Relaxed surfaces of SbCu2Te2 (R-3m)

Miller indices refer to the conventional cell with roughly a = 4.2 Å, c = 51.6 Å. A slab's termination, or an adsorbate's site, needn't be the most stable one. Unless it was free, the lattice is the bulk crystal's, which may come from another functional.

A (0001) slab (4 Cu, 2 Sb and 4 Te atoms), relaxed in r2SCAN with the first 3 atoms held:
10
Lattice="4.2294 0 0 -2.1147 3.6628 0 0 0 29.0647" pbc="T T F"
Te 0 2.442 11.917
Cu 0 2.442 14.468
Te 0 0 15.194
Sb 0 0 7.138
Sb 2.115 1.221 8.69
Cu 2.115 1.221 11.268
Te 0 0 17.992
Cu 2.115 1.221 18.879
Cu 0 2.442 20.649
Te 2.115 1.221 21.416

A (01-18) slab (16 Cu, 8 Sb and 16 Te atoms), relaxed in r2SCAN:
40
Lattice="4.2294 0 0 0 19.9179 0 0 0 27.0921" pbc="T T F"
Te 2.122 18.378 7.827
Cu 0.008 19.734 8.168
Te 0.008 2.391 8.275
Cu 2.122 0.972 8.826
Te 2.122 11.07 8.858
Sb 2.122 6.249 9.017
Sb 0.008 8.247 9.321
Te 0.008 14.697 9.566
Cu 0.008 12.077 9.794
Cu 2.122 13.354 10.167
Cu 2.122 18.01 10.343
Cu 0.008 1.424 10.621
Te 0.008 16.882 11.321
Te 2.122 0.345 11.636
Sb 2.122 5.549 11.758
Sb 0.008 3.618 12.056
Te 0.008 8.866 12.162
Te 2.122 12.576 12.676
Cu 2.122 7.764 13.007
Cu 0.008 11.257 13.252
Cu 0.008 16.136 13.796
Cu 2.122 19.629 14.041
Te 2.122 14.817 14.372
Te 0.008 18.527 14.886
Sb 0.008 3.857 14.992
Sb 2.122 1.926 15.29
Te 2.122 7.131 15.412
Te 0.008 10.511 15.726
Cu 0.008 6.051 16.427
Cu 2.122 9.384 16.705
Cu 2.122 14.039 16.881
Cu 0.008 15.316 17.253
Te 0.008 12.696 17.482
Sb 0.008 19.146 17.727
Sb 2.122 1.226 18.03
Cu 2.122 6.503 18.222
Te 2.122 16.324 18.19
Te 0.008 5.084 18.773
Cu 0.008 7.659 18.879
Te 2.122 9.015 19.221
